Relaxed crystal structures

Nb3N2 (R-3c), relaxed in rev-vdW-DF2:
{"group": "R-3c", "cell": {"a": 5.254, "c": 15.546}, "sites": [["Nb", "18e", 0.3261, 0, 0.25], ["N", "12c", 0, 0, 0.1607]]}

Nb3N2 (Immm), relaxed in rev-vdW-DF2:
{"group": "Immm", "cell": {"a": 3.061, "b": 9.183, "c": 4.39}, "sites": [["Nb", "2c", 0.5, 0.5, 0], ["Nb", "4h", 0, 0.3363, 0.5], ["N", "4g", 0, 0.3325, 0]]}

Mo3N2 (R-3m), relaxed in rev-vdW-DF2:
{"group": "R-3m", "cell": {"a": 2.853, "c": 23.856}, "sites": [["Mo", "3a", 0, 0, 0], ["Mo", "6c", 0, 0, 0.1178], ["N", "6c", 0, 0, 0.2725]]}

LiN2 (P63/mmc), relaxed in rev-vdW-DF2:
{"group": "P6_3/mmc", "cell": {"a": 2.891, "c": 8.034}, "sites": [["Li", "2c", "1/3", "2/3", 0.25], ["N", "4e", 0, 0, 0.0725]]}

W2N (P63/mmc), relaxed in rev-vdW-DF2:
{"group": "P6_3/mmc", "cell": {"a": 2.857, "c": 10.321}, "sites": [["W", "4f", "1/3", "2/3", 0.6116], ["N", "2c", "1/3", "2/3", 0.25]]}

W2N (I41/amd), relaxed in rev-vdW-DF2:
{"group": "I4_1/amd", "origin": 1, "cell": {"a": 4.282, "c": 7.913}, "sites": [["N", "4a", 0, 0, 0], ["W", "8e", 0, 0, 0.2669]]}

LaN2 (C2/c), relaxed in rev-vdW-DF2:
{"group": "C2/c", "cell": {"a": 6.717, "b": 4.098, "c": 6.482, "beta": 103.48}, "sites": [["La", "4e", 0, 0.2049, 0.25], ["N", "8f", 0.1979, 0.3688, 0.9469]]}

Mo3N2 (C2/m), relaxed in rev-vdW-DF2:
{"group": "C2/m", "cell": {"a": 5.152, "b": 8.907, "c": 5.158, "beta": 109.26}, "sites": [["Mo", "4i", 0.2204, 0, 0.2221], ["Mo", "8j", 0.2485, 0.3234, 0.2205], ["N", "2b", 0, 0.5, 0], ["N", "2c", 0, 0, 0.5], ["N", "4h", 0, 0.3378, 0.5]]}
